Relaxed structures from a DFT study of interstitial H in amorphous In-Zn oxide (In:Zn = 1:5)

They can include metastable forms and reference structures, such as a clean host or a free molecule. Learned potentials proposed many of the starting structures, and made any amorphous part.

A periodic cell (HIn12O78Zn60, charge +1), relaxed in r2SCAN:
151
Lattice="12.2446 0 0 0 12.2446 0 0 0 12.2446" pbc="T T T"
O 5.713 5.699 0.026
O 9.2 11.084 0.107
Zn 3.636 5.839 0.332
O 5.83 11.21 0.414
Zn 7.418 10.271 0.47
Zn 7.799 3.192 0.627
H 5.829 4.861 0.552
In 9.675 6.127 0.551
O 4.059 7.841 0.695
In 5.932 1.042 0.94
Zn 11.906 1.578 0.867
O 5.737 3.229 0.982
O 0.718 6.914 1.049
O 10.105 8.119 1.148
O 0.833 0.041 1.196
In 6.155 7.426 1.224
O 0.999 3.006 1.31
Zn 3.988 11.123 1.28
Zn 11.889 8.597 1.602
O 1.353 9.625 1.624
O 3.926 0.854 1.67
Zn 0.382 4.942 1.704
Zn 2.334 7.908 1.652
Zn 2.162 1.543 1.903
O 7.969 6.444 1.897
O 10.455 1.138 2.054
O 3.655 5.067 2.082
O 10.648 5.062 2.109
In 9.656 11.384 2.191
O 7.977 10.007 2.346
Zn 10.262 3.148 2.473
O 8.325 3.155 2.498
Zn 8.739 8.198 2.526
Zn 4.898 3.705 2.754
O 11.133 10.018 2.934
O 6.335 0.635 3.042
O 4.518 10.628 3.075
In 0.795 11.115 3.127
Zn 8.073 4.998 3.233
Zn 6.515 10.906 3.239
O 5.766 7.78 3.295
O 2.619 7.653 3.545
O 2.227 0.401 3.637
Zn 2.644 5.66 3.602
O 0.778 5.115 3.676
Zn 7.796 1.701 3.754
Zn 4.147 8.862 3.765
In 4.315 0.499 3.911
O 8.979 0.082 4.011
O 6.279 4.611 3.955
Zn 11.056 5.779 3.977
Zn 10.669 1.057 4.122
O 4.171 2.59 4.199
O 11.074 2.918 4.254
O 8.928 8.009 4.415
Zn 5.438 6.245 4.52
Zn 10.566 9.03 4.583
O 12 12.166 4.697
O 9.312 5.13 4.837
Zn 1.234 8.136 4.779
Zn 7.055 8.45 4.765
O 11.662 7.412 4.902
Zn 0.453 3.764 5.002
O 1.284 10.061 5.026
O 6.961 10.331 5.041
Zn 1.435 0.784 5.299
O 3.75 5.495 5.325
O 7.967 2.521 5.536
Zn 8.664 11.194 5.546
Zn 9.811 3.379 5.694
Zn 6.834 4.086 5.699
O 4.171 8.83 5.739
Zn 8.818 6.679 5.907
O 6.796 6.892 5.926
O 1.624 2.597 6.022
In 3.605 3.421 6.018
O 4.299 11.775 6.007
Zn 2.863 10.326 6.1
O 10.178 10.114 6.163
Zn 5.544 10.193 6.311
Zn 12.017 10.839 6.265
O 11.76 4.705 6.519
Zn 3.484 7.097 6.462
O 1.597 7.641 6.698
Zn 7.105 1.49 6.977
O 5.248 2.269 7.037
In 11.985 6.668 6.98
O 0.922 12.22 7.098
O 10.562 2.236 7.162
O 8.158 12.074 7.186
Zn 0.2 1.741 7.296
O 6.756 4.682 7.519
O 9.948 7.191 7.494
Zn 4.669 0.469 7.757
Zn 6.267 6.689 7.795
O 6.336 9.248 7.838
Zn 9.946 9.166 7.875
Zn 9.475 0.954 8.146
O 3.358 4.137 8.119
O 2.87 10.023 8.128
Zn 11.334 3.878 8.197
O 11.901 9.67 8.199
O 4.244 6.998 8.298
Zn 5.273 3.695 8.44
Zn 7.429 10.779 8.475
Zn 8.184 3.925 8.563
Zn 4.528 8.991 8.555
Zn 1.972 11.711 8.629
O 7.913 2.072 8.741
In 1.403 8.607 8.675
O 3.197 0.921 8.917
O 0.458 2.704 9.027
O 0.785 6.559 8.995
Zn 2.429 2.72 9.079
O 6.033 12.022 9.092
O 9.854 4.563 9.213
Zn 2.865 5.79 9.158
Zn 9.432 6.531 9.303
O 7.408 6.657 9.476
O 8.76 9.508 9.468
O 10.327 0.15 9.664
Zn 11.468 10.851 9.673
Zn 11.944 1.306 10.148
Zn 6.678 1.552 10.149
Zn 6.977 8.494 10.065
O 5.944 3.678 10.221
O 0.925 12.014 10.281
O 5.186 9.306 10.37
Zn 5.284 11.273 10.741
Zn 6.966 5.255 10.758
O 1.786 8.585 10.772
Zn 3.118 0.673 10.937
O 10.373 7.085 10.92
Zn 10.378 3.865 11.017
O 2.748 2.642 11.081
O 2.471 5.551 11.083
In 0.496 6.738 11.136
O 5.043 1.135 11.215
O 11.604 9.828 11.331
Zn 9.393 0.589 11.425
Zn 3.602 8.9 11.363
Zn 4.599 3.083 11.54
In 9.688 9.088 11.455
O 10.812 2.044 11.55
Zn 1.403 3.815 11.712
O 11.969 4.805 11.688
O 3.216 11.007 11.735
O 8.618 4.591 11.781
O 7.719 1.463 11.929
O 7.481 8.437 12.03
In 1.12 10.698 12.003

A periodic cell (HIn12O78Zn60, charge +1), relaxed in HSE06:
151
Lattice="12.2446 0 0 0 12.2446 0 0 0 12.2446" pbc="T T T"
O 5.709 5.693 0.046
O 9.205 11.08 0.114
Zn 3.636 5.855 0.343
O 5.839 11.223 0.41
Zn 7.423 10.275 0.477
Zn 7.793 3.193 0.623
H 5.817 4.852 0.563
In 9.665 6.142 0.554
O 4.057 7.845 0.704
In 5.926 1.047 0.936
Zn 11.905 1.579 0.869
O 5.736 3.227 0.98
O 0.718 6.929 1.031
O 10.094 8.126 1.138
O 0.834 0.045 1.207
In 6.149 7.423 1.226
O 0.997 3.005 1.309
Zn 4.004 11.139 1.28
Zn 11.883 8.626 1.549
O 1.356 9.644 1.623
O 3.931 0.863 1.67
Zn 0.369 4.952 1.7
Zn 2.32 7.922 1.659
Zn 2.157 1.535 1.909
O 7.963 6.454 1.89
O 10.445 1.134 2.043
O 3.631 5.053 2.081
O 10.638 5.075 2.099
In 9.659 11.381 2.189
O 7.981 10.021 2.348
O 8.324 3.16 2.493
Zn 10.253 3.16 2.483
Zn 8.733 8.21 2.514
Zn 4.888 3.708 2.757
O 11.134 10.028 2.924
O 6.328 0.64 3.034
O 4.525 10.631 3.077
In 0.798 11.112 3.129
Zn 8.068 5.003 3.224
Zn 6.52 10.916 3.246
O 5.769 7.776 3.287
O 2.614 7.656 3.546
O 2.241 0.381 3.634
Zn 2.638 5.664 3.605
Zn 7.799 1.696 3.742
O 0.769 5.115 3.673
Zn 4.154 8.859 3.762
In 4.317 0.499 3.902
O 8.986 0.077 4.002
O 6.278 4.619 3.953
Zn 11.054 5.781 3.976
Zn 10.681 1.047 4.095
O 4.177 2.579 4.21
O 11.07 2.912 4.251
O 8.935 8.008 4.401
Zn 5.444 6.246 4.528
Zn 10.572 9.027 4.577
O 12.016 12.173 4.679
O 9.31 5.127 4.837
Zn 1.234 8.138 4.789
Zn 7.065 8.443 4.758
O 11.662 7.409 4.912
Zn 0.444 3.767 5.003
O 1.281 10.063 5.024
O 6.967 10.322 5.038
Zn 1.452 0.777 5.293
O 3.75 5.486 5.328
O 7.964 2.514 5.528
Zn 8.667 11.194 5.546
Zn 9.806 3.364 5.683
Zn 6.856 4.088 5.688
O 4.167 8.824 5.734
Zn 8.832 6.686 5.899
O 6.807 6.893 5.929
O 1.632 2.596 6.001
In 3.607 3.414 6.016
O 4.292 11.775 6.003
Zn 2.864 10.313 6.107
O 10.193 10.113 6.159
Zn 5.54 10.194 6.292
Zn 12.018 10.854 6.252
O 11.772 4.709 6.529
Zn 3.473 7.093 6.464
O 1.585 7.636 6.709
Zn 7.11 1.495 6.977
O 5.241 2.262 7.037
In 11.988 6.663 6.979
O 0.917 12.225 7.09
O 10.562 2.236 7.161
O 8.161 12.071 7.185
Zn 0.205 1.751 7.279
O 6.765 4.676 7.511
O 9.964 7.188 7.498
Zn 4.657 0.47 7.76
Zn 6.27 6.676 7.795
O 6.322 9.269 7.834
Zn 9.966 9.162 7.878
O 3.359 4.124 8.113
O 2.853 10.008 8.132
Zn 9.474 0.951 8.151
Zn 11.323 3.871 8.195
O 11.899 9.672 8.239
O 4.245 6.989 8.292
Zn 5.279 3.697 8.427
Zn 7.42 10.782 8.47
Zn 8.177 3.914 8.576
Zn 4.526 8.982 8.554
Zn 1.952 11.703 8.627
O 7.912 2.065 8.739
In 1.39 8.602 8.68
O 3.183 0.904 8.918
O 0.455 2.694 9.015
O 0.781 6.562 8.996
Zn 2.425 2.71 9.077
O 6.032 12.027 9.099
O 9.85 4.558 9.218
Zn 2.869 5.78 9.156
Zn 9.433 6.526 9.309
O 7.403 6.654 9.482
O 8.763 9.502 9.482
O 10.322 0.146 9.671
Zn 11.471 10.848 9.716
Zn 11.933 1.304 10.136
Zn 6.977 8.488 10.079
Zn 6.684 1.54 10.152
O 5.955 3.685 10.208
O 0.914 12.007 10.289
O 5.179 9.299 10.368
Zn 5.286 11.264 10.741
Zn 6.96 5.264 10.777
O 1.786 8.565 10.759
Zn 3.127 0.679 10.931
O 10.362 7.091 10.931
Zn 10.388 3.879 11.029
O 2.756 2.645 11.072
O 2.482 5.547 11.084
In 0.521 6.724 11.133
O 5.044 1.133 11.219
Zn 9.398 0.594 11.439
Zn 3.595 8.902 11.367
O 11.607 9.836 11.391
O 10.82 2.048 11.547
Zn 4.616 3.077 11.524
In 9.691 9.089 11.454
Zn 1.42 3.814 11.726
O 11.986 4.813 11.688
O 3.21 11.007 11.739
O 8.624 4.603 11.793
O 7.715 1.461 11.935
O 7.46 8.439 12.048
In 1.125 10.723 12.018

A periodic cell (In12O78Zn60), relaxed in r2SCAN:
150
Lattice="12.2446 0 0 0 12.2446 0 0 0 12.2446" pbc="T T T"
O 9.175 11.082 0.117
Zn 3.728 5.811 0.284
O 5.801 11.176 0.412
Zn 7.394 10.248 0.477
Zn 7.67 3.252 0.633
In 9.645 6.112 0.556
O 3.991 7.916 0.772
In 5.907 0.999 0.946
Zn 11.885 1.561 0.868
O 5.695 3.126 1.02
O 0.649 6.896 1.055
O 0.804 0.018 1.19
In 6.112 7.327 1.181
O 10.069 8.102 1.159
O 0.983 2.981 1.309
Zn 3.96 11.064 1.275
Zn 11.845 8.592 1.599
O 1.307 9.607 1.626
O 3.888 0.791 1.668
Zn 0.348 4.916 1.701
Zn 2.271 7.858 1.651
Zn 2.142 1.516 1.894
O 7.951 6.418 1.905
O 10.439 1.122 2.065
O 3.594 5.045 2.059
O 10.616 5.034 2.112
In 9.623 11.376 2.196
O 7.951 9.999 2.355
O 8.283 3.135 2.498
Zn 10.214 3.123 2.466
Zn 8.682 8.18 2.519
Zn 4.871 3.713 2.717
O 11.095 10.009 2.944
O 6.303 0.595 3.059
O 4.481 10.595 3.081
In 0.761 11.097 3.124
Zn 8.036 4.974 3.233
Zn 6.471 10.867 3.243
O 5.747 7.741 3.276
O 2.192 0.38 3.64
Zn 2.609 5.632 3.587
O 2.567 7.622 3.552
O 0.74 5.089 3.679
Zn 4.117 8.81 3.728
Zn 7.752 1.687 3.751
In 4.281 0.481 3.901
O 8.951 0.073 4.019
O 6.246 4.587 3.962
Zn 11.019 5.753 3.975
Zn 10.64 1.043 4.133
O 4.136 2.578 4.179
O 11.035 2.906 4.255
O 8.894 7.986 4.412
Zn 5.401 6.221 4.51
Zn 10.529 9.007 4.581
O 11.97 12.15 4.704
O 9.275 5.107 4.847
Zn 1.193 8.113 4.784
Zn 7.016 8.418 4.754
O 11.623 7.386 4.908
Zn 0.416 3.741 5.007
O 1.245 10.039 5.028
O 6.932 10.299 5.043
Zn 1.411 0.759 5.305
O 3.714 5.475 5.321
O 7.931 2.502 5.538
Zn 8.627 11.174 5.546
Zn 9.773 3.354 5.7
Zn 6.819 4.083 5.707
O 4.135 8.804 5.714
Zn 8.789 6.663 5.911
O 6.765 6.864 5.924
O 1.598 2.577 6.019
In 3.583 3.4 6.006
O 4.261 11.754 6.006
Zn 2.832 10.298 6.091
O 10.147 10.093 6.161
Zn 5.503 10.166 6.3
Zn 11.986 10.821 6.271
O 11.73 4.676 6.534
Zn 3.45 7.08 6.456
O 1.562 7.621 6.701
Zn 7.072 1.476 6.984
O 5.208 2.241 7.039
In 11.955 6.64 6.989
O 0.902 12.198 7.102
O 10.542 2.199 7.154
O 8.12 12.05 7.187
Zn 0.184 1.722 7.301
O 6.711 4.661 7.524
O 9.922 7.169 7.495
Zn 4.633 0.445 7.763
Zn 6.246 6.673 7.798
O 6.293 9.225 7.823
Zn 9.914 9.146 7.875
Zn 9.44 0.932 8.147
O 3.325 4.123 8.119
O 2.839 10.003 8.123
Zn 11.278 3.841 8.204
O 11.869 9.658 8.201
O 4.209 6.982 8.291
Zn 5.23 3.673 8.445
Zn 7.392 10.743 8.477
Zn 4.499 8.971 8.563
Zn 1.946 11.69 8.643
O 7.887 2.046 8.739
Zn 8.091 3.921 8.655
In 1.369 8.591 8.68
O 3.162 0.906 8.928
O 0.431 2.683 9.029
O 0.738 6.553 8.999
Zn 2.405 2.711 9.095
O 5.995 11.991 9.086
O 9.812 4.529 9.227
Zn 2.862 5.776 9.185
Zn 9.407 6.501 9.31
O 7.402 6.633 9.453
O 8.734 9.495 9.455
O 10.287 0.136 9.671
Zn 11.422 10.832 9.681
Zn 11.911 1.285 10.148
Zn 6.938 8.434 10.098
Zn 6.662 1.537 10.162
O 5.966 3.639 10.198
O 0.874 11.982 10.273
O 5.16 9.28 10.373
Zn 5.247 11.253 10.739
Zn 6.874 5.283 10.823
O 1.762 8.58 10.774
O 10.357 7.064 10.922
Zn 3.125 0.69 10.958
Zn 10.343 3.847 11.04
O 2.772 2.662 11.087
O 2.431 5.558 11.091
In 0.464 6.716 11.142
O 5.033 1.122 11.216
O 11.568 9.806 11.338
Zn 9.355 0.591 11.44
Zn 3.587 8.857 11.383
In 9.65 9.069 11.456
O 10.792 2.024 11.555
Zn 4.638 3.127 11.583
Zn 1.413 3.818 11.729
O 11.951 4.774 11.696
O 3.191 11.008 11.72
O 8.593 4.583 11.787
O 7.697 1.471 11.942
O 7.517 8.438 12.021
In 1.101 10.671 11.994
O 5.603 5.896 12.066

A periodic cell (HIn12O78Zn60, net moment 1 μB), relaxed in r2SCAN:
151
Lattice="12.2446 0 0 0 12.2446 0 0 0 12.2446" pbc="T T T"
Zn 3.731 5.926 0.046
O 9.082 11.102 0.106
O 5.855 11.187 0.393
Zn 7.322 10.047 0.515
In 9.567 6.182 0.55
Zn 7.73 3.213 0.656
O 3.835 7.848 0.739
In 5.934 1 0.921
Zn 11.91 1.61 0.874
O 5.716 3.163 0.994
O 0.604 6.912 1.029
H 6.104 8.834 1.083
O 0.815 0.063 1.205
O 10.026 8.117 1.188
O 1.041 3.017 1.284
Zn 3.997 11.074 1.276
Zn 0.329 4.946 1.634
In 5.733 6.891 1.617
Zn 11.796 8.609 1.607
O 1.24 9.64 1.588
O 3.926 0.813 1.662
Zn 2.175 7.904 1.67
Zn 2.167 1.522 1.875
O 7.827 6.367 1.93
O 10.432 1.159 2.029
O 4.101 5.395 2.039
O 10.606 5.075 2.087
In 9.605 11.395 2.147
Zn 10.227 3.158 2.442
O 7.967 10.015 2.382
O 8.292 3.152 2.518
Zn 8.542 8.154 2.486
Zn 5.007 3.731 2.745
O 11.097 10.062 2.908
O 6.322 0.625 3.043
O 4.505 10.617 3.083
In 0.771 11.131 3.105
Zn 6.486 10.889 3.243
Zn 8.084 4.973 3.314
Zn 2.764 5.704 3.517
O 2.588 7.675 3.546
O 5.709 7.719 3.547
O 2.22 0.412 3.627
O 0.899 5.1 3.576
Zn 7.793 1.676 3.748
Zn 4.113 8.876 3.814
In 4.303 0.523 3.883
Zn 11.075 5.786 3.918
O 8.988 0.09 3.99
Zn 10.678 1.066 4.076
O 4.141 2.643 4.136
O 6.296 4.594 4.061
O 11.091 2.935 4.207
O 8.894 7.944 4.375
Zn 10.516 8.991 4.467
O 12.001 12.189 4.687
O 9.372 5.111 4.835
Zn 5.506 6.199 4.791
Zn 1.215 8.165 4.779
Zn 0.476 3.793 4.929
O 11.661 7.395 4.862
Zn 7.078 8.482 4.879
O 1.299 10.088 5.001
O 6.963 10.366 5.047
Zn 1.436 0.788 5.292
O 3.721 5.51 5.334
O 7.994 2.459 5.541
Zn 8.674 11.222 5.538
Zn 9.822 3.359 5.668
Zn 6.713 3.875 5.784
O 4.139 8.88 5.78
Zn 8.834 6.63 5.903
O 1.616 2.611 5.982
In 3.576 3.434 5.988
O 10.197 10.098 6.029
O 4.291 11.826 5.981
O 6.864 6.936 6.05
Zn 2.847 10.37 6.128
Zn 12.029 10.843 6.233
Zn 5.536 10.262 6.316
O 11.823 4.693 6.497
Zn 3.472 7.139 6.469
O 1.588 7.673 6.686
Zn 7.135 1.419 6.995
O 5.298 2.316 6.955
In 12.007 6.653 6.958
O 0.921 0.003 7.092
O 10.572 2.26 7.143
O 8.201 12.044 7.213
Zn 0.212 1.775 7.29
O 6.732 4.679 7.533
O 9.965 7.14 7.485
Zn 4.715 0.48 7.741
Zn 9.992 9.105 7.678
O 6.323 9.313 7.797
Zn 6.306 6.723 7.888
Zn 9.477 0.996 8.141
O 3.356 4.148 8.082
O 11.943 9.724 8.086
Zn 11.325 3.898 8.182
O 2.874 10.063 8.157
O 4.24 7.011 8.298
Zn 5.254 3.707 8.443
Zn 7.51 10.68 8.547
Zn 8.16 3.947 8.588
Zn 4.569 9.018 8.555
Zn 1.954 11.758 8.639
O 7.896 2.082 8.738
In 1.386 8.649 8.665
O 3.232 0.967 8.829
O 0.464 2.735 9.021
O 0.777 6.569 8.954
Zn 2.436 2.734 9.06
Zn 2.816 5.808 9.091
O 6.06 11.98 9.094
O 9.851 4.565 9.219
Zn 9.401 6.548 9.328
O 9.166 9.796 9.297
O 7.41 6.569 9.525
Zn 11.083 10.776 9.489
O 10.376 0.279 9.663
Zn 6.653 1.515 10.144
Zn 11.991 1.314 10.178
O 5.914 3.598 10.225
O 5.08 9.223 10.425
O 1.149 12.222 10.39
Zn 6.39 7.829 10.705
Zn 5.271 11.22 10.731
O 1.666 8.59 10.76
Zn 3.063 0.678 10.895
Zn 6.924 5.122 10.863
O 10.418 7.087 10.914
Zn 10.368 3.865 11.024
O 2.406 5.551 11.011
O 2.78 2.685 11.052
In 0.435 6.732 11.105
O 4.993 1.072 11.209
O 11.538 10.007 11.229
Zn 9.385 0.603 11.45
Zn 3.466 8.919 11.418
In 9.694 9.128 11.374
O 10.813 2.057 11.568
Zn 4.603 3.058 11.591
Zn 1.395 3.803 11.659
O 11.974 4.778 11.679
O 8.618 4.579 11.811
O 5.667 6.235 11.837
O 7.795 8.447 11.837
O 3.196 10.937 11.774
O 7.699 1.495 11.914
In 1.065 10.747 11.963

A periodic cell (HIn12O78Zn60, net moment 1 μB), relaxed in HSE06:
151
Lattice="12.2446 0 0 0 12.2446 0 0 0 12.2446" pbc="T T T"
Zn 3.693 5.979 0.042
O 9.22 11.113 0.099
H 7.751 7.883 0.305
O 5.804 11.179 0.392
In 9.752 6.1 0.531
Zn 7.442 10.361 0.461
Zn 7.727 3.175 0.647
O 3.875 7.867 0.793
In 5.877 1.006 0.915
Zn 11.899 1.611 0.886
O 5.71 3.163 0.984
O 0.578 6.931 1.042
O 9.988 8.116 1.105
O 0.797 0.068 1.238
O 1.016 3.034 1.304
Zn 3.968 11.087 1.295
Zn 11.776 8.617 1.594
O 1.236 9.658 1.597
O 3.9 0.823 1.68
Zn 0.343 4.957 1.702
In 5.657 6.761 1.692
Zn 2.169 7.921 1.681
O 7.816 6.462 1.802
Zn 2.14 1.525 1.913
O 10.424 1.156 2.041
O 4.04 5.354 2.042
O 10.611 5.079 2.151
In 9.639 11.394 2.183
O 7.954 10.025 2.313
O 8.291 3.173 2.508
Zn 10.219 3.151 2.477
Zn 8.582 8.18 2.496
Zn 4.997 3.705 2.748
O 11.088 10.028 2.913
O 6.309 0.625 3.019
O 4.495 10.623 3.094
In 0.777 11.117 3.126
Zn 8.1 5.026 3.232
Zn 6.479 10.888 3.221
O 5.716 7.741 3.505
O 2.221 0.401 3.646
O 0.89 5.104 3.624
Zn 2.752 5.703 3.569
O 2.579 7.671 3.554
Zn 7.782 1.675 3.724
Zn 4.105 8.876 3.815
In 4.3 0.518 3.893
O 8.985 0.09 3.991
O 6.307 4.674 3.989
Zn 11.08 5.772 3.998
Zn 10.682 1.06 4.091
O 4.175 2.63 4.165
O 11.085 2.928 4.229
O 8.895 7.953 4.365
Zn 10.524 8.991 4.519
O 12.001 12.17 4.677
O 9.325 5.119 4.827
Zn 5.492 6.234 4.797
Zn 1.22 8.158 4.808
O 11.657 7.404 4.903
Zn 7.077 8.481 4.877
Zn 0.474 3.778 4.962
O 1.291 10.083 5.013
O 6.96 10.361 5.019
Zn 1.437 0.766 5.312
O 3.736 5.501 5.354
O 7.964 2.473 5.518
Zn 8.653 11.229 5.549
Zn 9.798 3.36 5.659
Zn 6.787 3.969 5.713
O 4.143 8.867 5.781
Zn 8.834 6.645 5.907
O 1.627 2.601 5.988
In 3.589 3.418 6.007
O 4.274 11.826 5.984
O 6.86 6.945 6.051
O 10.178 10.11 6.06
Zn 2.849 10.351 6.139
Zn 12.021 10.841 6.245
Zn 5.533 10.28 6.292
O 11.787 4.72 6.484
Zn 3.462 7.133 6.496
O 1.582 7.664 6.714
Zn 7.106 1.455 6.986
O 5.26 2.292 6.996
In 11.997 6.662 6.984
O 0.884 0.011 7.104
O 10.552 2.268 7.138
O 8.164 12.059 7.21
Zn 0.199 1.792 7.288
O 6.728 4.679 7.503
O 9.955 7.157 7.491
Zn 9.991 9.12 7.723
Zn 4.674 0.485 7.761
O 6.302 9.347 7.792
Zn 6.284 6.696 7.883
Zn 9.453 0.998 8.132
O 3.346 4.152 8.091
O 11.935 9.724 8.113
Zn 11.293 3.907 8.163
O 2.844 10.061 8.161
O 4.244 7.01 8.319
Zn 5.251 3.715 8.434
Zn 4.547 9.031 8.534
Zn 7.478 10.705 8.55
Zn 8.127 3.929 8.588
Zn 1.924 11.756 8.644
O 7.877 2.073 8.742
In 1.371 8.647 8.682
O 3.187 0.966 8.848
O 0.436 2.758 9.013
O 0.752 6.568 8.961
Zn 2.413 2.749 9.069
Zn 2.785 5.806 9.09
O 6.031 11.987 9.124
O 9.818 4.565 9.21
Zn 9.37 6.537 9.313
O 9.142 9.792 9.359
Zn 11.113 10.795 9.521
O 10.369 0.284 9.649
O 7.373 6.581 9.553
Zn 6.632 1.5 10.148
Zn 11.982 1.327 10.156
O 5.923 3.618 10.22
O 5.034 9.23 10.416
O 1.116 12.219 10.403
Zn 6.249 7.788 10.648
Zn 5.204 11.23 10.736
O 1.684 8.538 10.755
Zn 3.022 0.714 10.899
Zn 6.929 5.124 10.914
O 10.385 7.103 10.896
Zn 10.351 3.847 10.992
O 2.37 5.549 11.029
O 2.741 2.712 11.061
In 0.446 6.741 11.107
O 4.955 1.092 11.216
O 11.588 9.966 11.228
Zn 9.401 0.634 11.432
In 9.736 9.12 11.355
Zn 3.448 8.933 11.458
O 10.827 2.063 11.567
Zn 4.59 3.067 11.563
Zn 1.357 3.832 11.7
O 11.898 4.833 11.725
O 8.631 4.574 11.84
O 3.167 10.944 11.786
O 7.681 1.445 11.923
O 5.662 6.26 11.876
O 7.656 8.555 11.86
In 1.053 10.785 11.996

A periodic cell (HIn12O78Zn60, charge -1), relaxed in r2SCAN:
151
Lattice="12.2446 0 0 0 12.2446 0 0 0 12.2446" pbc="T T T"
Zn 3.738 5.889 0.06
O 9.148 11.126 0.097
O 5.893 11.188 0.375
In 9.517 6.232 0.545
Zn 7.269 9.918 0.558
Zn 7.727 3.226 0.662
O 3.727 7.789 0.69
In 5.958 0.985 0.91
Zn 11.918 1.624 0.875
O 5.718 3.149 0.999
O 0.557 6.915 1.028
O 0.813 0.066 1.196
O 10.011 8.144 1.21
O 1.057 3.017 1.287
H 6.072 8.779 1.299
Zn 4.047 11.046 1.258
O 3.939 0.793 1.647
Zn 0.309 4.95 1.616
In 5.711 7.037 1.603
Zn 11.778 8.616 1.618
O 1.219 9.645 1.585
Zn 2.132 7.894 1.675
Zn 2.185 1.511 1.854
O 7.816 6.376 1.946
O 10.44 1.187 2.03
O 10.587 5.09 2.071
O 4.106 5.401 2.053
In 9.61 11.413 2.13
Zn 10.218 3.177 2.438
O 8.006 10.042 2.392
O 8.284 3.158 2.524
Zn 8.51 8.163 2.506
Zn 5.009 3.748 2.742
O 11.099 10.082 2.92
O 6.329 0.614 3.042
O 4.505 10.609 3.087
In 0.768 11.139 3.099
Zn 6.488 10.864 3.22
Zn 8.065 4.987 3.312
Zn 2.765 5.71 3.503
O 2.224 0.411 3.616
O 0.891 5.112 3.562
O 2.571 7.681 3.55
O 5.663 7.666 3.65
Zn 7.79 1.678 3.747
Zn 4.112 8.866 3.829
In 4.309 0.516 3.865
Zn 11.062 5.797 3.897
O 8.998 0.106 3.986
Zn 10.681 1.082 4.072
O 4.139 2.635 4.128
O 6.298 4.559 4.085
O 11.092 2.952 4.203
O 8.872 7.956 4.399
Zn 10.496 8.998 4.455
O 12.008 12.21 4.686
O 9.369 5.117 4.833
Zn 5.498 6.151 4.826
Zn 1.198 8.173 4.776
Zn 0.477 3.809 4.92
O 11.645 7.4 4.857
Zn 7.038 8.462 4.907
O 1.291 10.096 4.996
O 6.954 10.36 5.038
Zn 1.447 0.795 5.283
O 3.693 5.494 5.344
O 8.009 2.451 5.545
Zn 8.662 11.221 5.516
Zn 9.827 3.37 5.666
Zn 6.722 3.856 5.803
O 4.114 8.895 5.801
Zn 8.831 6.631 5.913
O 1.613 2.617 5.971
In 3.579 3.423 5.983
O 10.195 10.112 6.016
O 4.276 11.837 5.975
O 6.87 6.91 6.088
Zn 2.831 10.38 6.135
Zn 12.026 10.855 6.221
Zn 5.524 10.281 6.303
O 11.826 4.693 6.499
Zn 3.465 7.14 6.461
O 1.58 7.675 6.679
Zn 7.14 1.417 6.999
O 5.301 2.304 6.953
In 12.002 6.654 6.955
O 0.931 0.008 7.087
O 10.581 2.269 7.137
O 8.212 12.05 7.197
Zn 0.219 1.781 7.282
O 6.729 4.651 7.549
O 9.969 7.142 7.493
Zn 4.722 0.471 7.74
Zn 9.993 9.109 7.658
O 6.319 9.341 7.78
Zn 6.295 6.68 7.909
Zn 9.486 0.999 8.127
O 3.36 4.135 8.083
O 11.95 9.728 8.058
Zn 11.33 3.902 8.189
O 2.872 10.064 8.162
O 4.237 7.002 8.29
Zn 5.249 3.684 8.452
Zn 4.578 9.009 8.546
Zn 7.522 10.684 8.533
Zn 8.164 3.955 8.617
Zn 1.954 11.757 8.641
O 7.909 2.084 8.737
In 1.381 8.646 8.66
O 3.24 0.96 8.827
O 0.778 6.559 8.945
O 0.475 2.737 9.012
Zn 2.445 2.725 9.071
Zn 2.816 5.801 9.094
O 6.076 11.987 9.086
O 9.862 4.571 9.228
Zn 9.403 6.562 9.349
O 9.184 9.826 9.266
O 7.415 6.543 9.521
Zn 11.088 10.788 9.457
O 10.398 0.296 9.643
Zn 6.667 1.518 10.146
Zn 12.006 1.322 10.18
O 5.92 3.587 10.228
O 5.088 9.216 10.415
O 1.162 12.228 10.391
Zn 6.399 7.819 10.733
O 1.667 8.578 10.74
Zn 5.318 11.206 10.727
Zn 3.088 0.656 10.898
Zn 6.912 5.123 10.88
O 10.442 7.094 10.92
Zn 10.371 3.882 11.044
O 2.407 5.527 11.004
O 2.787 2.664 11.058
In 0.434 6.731 11.104
O 5.007 1.073 11.2
O 11.569 9.997 11.175
Zn 9.406 0.609 11.45
Zn 3.472 8.904 11.408
In 9.707 9.172 11.369
O 10.826 2.066 11.563
Zn 4.61 3.048 11.597
Zn 1.412 3.799 11.659
O 11.992 4.766 11.681
O 8.619 4.588 11.816
O 5.659 6.231 11.835
O 7.864 8.416 11.775
O 3.199 10.925 11.773
O 7.718 1.513 11.909
In 1.071 10.744 11.959
